Relaxed structures: P-3m1 HfSe2(0001) on Cmcm Al2TiO5(011)

4 cells of HfSe2(0001) on 1 of Al2TiO5(011), with [11-20] along [100]; the film is strained by +3.1% and −4.4% in the plane and +1.0% along its normal. The learned potential PET-MAD placed the film on the substrate, for up to three pairs of terminations. DFT then relaxed up to 6 Å on each side of the interface, with the rest of the substrate held and the rest of the film rigid, and the same atoms of each slab alone.

The interface (24 Al, 16 Hf, 60 O, 32 Se and 12 Ti atoms), relaxed in r2SCAN+rVV10:
144
Lattice="3.5901 0 0 0 13.4145 0 0 0 57.6" pbc="T T F"
O 1.794 4.045 6.703
O 3.587 6.418 7.046
Ti 3.589 4.654 7.203
Al 1.795 2.239 7.433
O 0 2.455 7.451
O 1.794 0.435 7.619
Al 3.589 7.832 8.12
O 3.589 9.707 8.171
O 1.793 8.042 8.398
Al 1.794 9.977 8.719
O 3.589 4.511 8.988
Ti 1.794 0.113 9.331
O 1.795 2.381 9.287
O 1.794 11.673 9.394
Al 3.59 2.61 9.525
O 0 0.663 9.965
O 0 7.181 9.977
Ti 1.796 7.689 10.516
O 1.794 9.512 10.513
Al 0 5.22 10.65
O 1.795 5.596 10.869
O 0 3.41 11.143
Al 1.795 11.203 11.281
O 1.794 13.104 11.619
O 3.59 11.371 11.692
Al 3.589 13.339 12.021
O 1.795 7.673 12.31
O 0 5.478 12.581
Al 1.795 5.852 12.827
O 0 1.543 12.907
Ti 0 3.376 12.957
O 1.795 10.405 13.289
O 1.795 3.897 13.496
Ti 0 10.926 13.828
O 0 12.759 13.878
Al 1.795 8.45 13.958
O 0 8.825 14.203
O 1.795 6.629 14.475
Al 0 0.966 14.709
O 0 2.931 15.045
O 1.795 1.199 15.092
Al 1.795 3.164 15.427
O 0 10.915 15.662
O 1.795 8.72 15.933
Al 0 9.095 16.179
O 1.795 4.785 16.259
Ti 1.795 6.619 16.308
O 0 0.233 16.641
O 0 7.14 16.847
Ti 1.795 0.754 17.18
O 1.795 2.587 17.23
Al 0 11.693 17.31
O 1.795 12.067 17.555
O 0 9.872 17.826
Al 1.795 4.209 18.061
O 0 4.442 18.444
O 1.795 6.174 18.396
Al 0 6.407 18.779
O 1.795 0.744 19.014
O 0 11.963 19.285
Al 1.795 12.337 19.53
O 0 8.028 19.61
Ti 0 9.861 19.66
O 1.795 3.476 19.993
O 1.795 10.383 20.199
Ti 0 3.997 20.532
O 0 5.83 20.581
Al 1.795 1.521 20.661
O 0 1.895 20.907
O 1.795 13.108 21.168
Al 0 7.446 21.469
O 0 9.413 21.798
O 1.795 7.682 21.865
Al 1.795 9.581 22.211
O 0 3.976 22.352
O 1.795 1.775 22.616
Al 0 2.164 22.838
O 1.795 11.27 22.97
Ti 1.795 13.101 22.969
O 0 0.188 23.511
O 0 6.717 23.522
Al 0 4.758 23.99
O 1.795 9.113 24.092
O 1.795 5.016 24.223
Ti 1.795 7.254 24.162
O 0 2.863 24.492
Al 1.795 10.801 24.764
O 1.795 12.729 25.077
O 0 11.062 25.328
Al 0 12.939 25.361
O 1.796 6.974 25.884
O 0 4.932 26.035
Al 1.795 5.155 26.092
Ti 0 2.699 26.284
O 0 0.929 26.431
O 1.796 3.321 26.699
Se 0.002 9.248 28.94
Se 1.797 12.674 29.011
Se 1.797 5.837 29.068
Se 0.002 2.548 29.199
Hf 1.797 8.12 30.524
Hf 0.002 11.44 30.517
Hf 1.797 1.36 30.716
Hf 0.002 4.762 30.713
Se 0.002 7.017 32.145
Se 1.797 10.298 32.1
Se 0.002 0.159 32.22
Se 1.797 3.597 32.265
Se 0 2.412 35.255
Se 1.795 5.766 35.255
Se 0 9.12 35.255
Se 1.795 12.473 35.255
Hf 1.797 1.268 36.823
Hf 0.002 4.622 36.823
Hf 1.797 7.976 36.823
Hf 0.002 11.329 36.823
Se 0.001 0.119 38.389
Se 1.796 3.473 38.389
Se 0.001 6.826 38.389
Se 1.796 10.18 38.389
Se 0 2.412 41.51
Se 1.795 5.766 41.51
Se 0 9.12 41.51
Se 1.795 12.473 41.51
Hf 1.797 1.268 43.078
Hf 0.002 4.622 43.078
Hf 1.797 7.976 43.078
Hf 0.002 11.329 43.078
Se 0.001 0.119 44.643
Se 1.796 3.473 44.643
Se 0.001 6.826 44.643
Se 1.796 10.18 44.643
Se 3.582 2.267 47.773
Se 1.786 5.621 47.773
Se 3.582 8.974 47.773
Se 1.786 12.328 47.773
Hf 1.788 1.111 49.334
Hf 3.583 4.465 49.334
Hf 1.788 7.819 49.334
Hf 3.583 11.172 49.334
Se 1.787 3.305 50.896
Se 3.582 6.659 50.896
Se 1.787 10.012 50.896
Se 3.582 13.366 50.896

The strained slab of P-3m1 HfSe2(0001) alone (16 Hf and 32 Se atoms), relaxed in r2SCAN+rVV10:
48
Lattice="3.5901 0 0 0 13.4145 0 0 0 35.84" pbc="T T F"
Se 0.004 2.575 6.974
Se 1.8 5.929 6.974
Se 0.004 9.282 6.974
Se 1.8 12.636 6.974
Hf 1.799 1.419 8.542
Hf 0.004 4.773 8.542
Hf 1.799 8.127 8.542
Hf 0.004 11.48 8.542
Se 0.004 0.269 10.11
Se 1.8 3.623 10.11
Se 0.004 6.977 10.11
Se 1.8 10.33 10.11
Se 0.003 2.442 13.225
Se 1.798 5.796 13.225
Se 0.003 9.149 13.225
Se 1.798 12.503 13.225
Hf 1.801 1.298 14.793
Hf 0.006 4.652 14.793
Hf 1.801 8.006 14.793
Hf 0.006 11.359 14.793
Se 0.004 0.149 16.359
Se 1.799 3.502 16.359
Se 0.004 6.856 16.359
Se 1.799 10.21 16.359
Se 0.003 2.442 19.479
Se 1.798 5.796 19.479
Se 0.003 9.149 19.479
Se 1.798 12.503 19.479
Hf 1.801 1.298 21.047
Hf 0.006 4.652 21.047
Hf 1.801 8.006 21.047
Hf 0.006 11.359 21.047
Se 0.004 0.149 22.613
Se 1.799 3.502 22.613
Se 0.004 6.856 22.613
Se 1.799 10.21 22.613
Se 3.585 2.297 25.742
Se 1.79 5.651 25.742
Se 3.585 9.004 25.742
Se 1.79 12.358 25.742
Hf 1.791 1.141 27.304
Hf 3.586 4.495 27.304
Hf 1.791 7.849 27.304
Hf 3.586 11.202 27.304
Se 1.79 3.335 28.866
Se 3.585 6.689 28.866
Se 1.79 10.042 28.866
Se 3.585 13.396 28.866
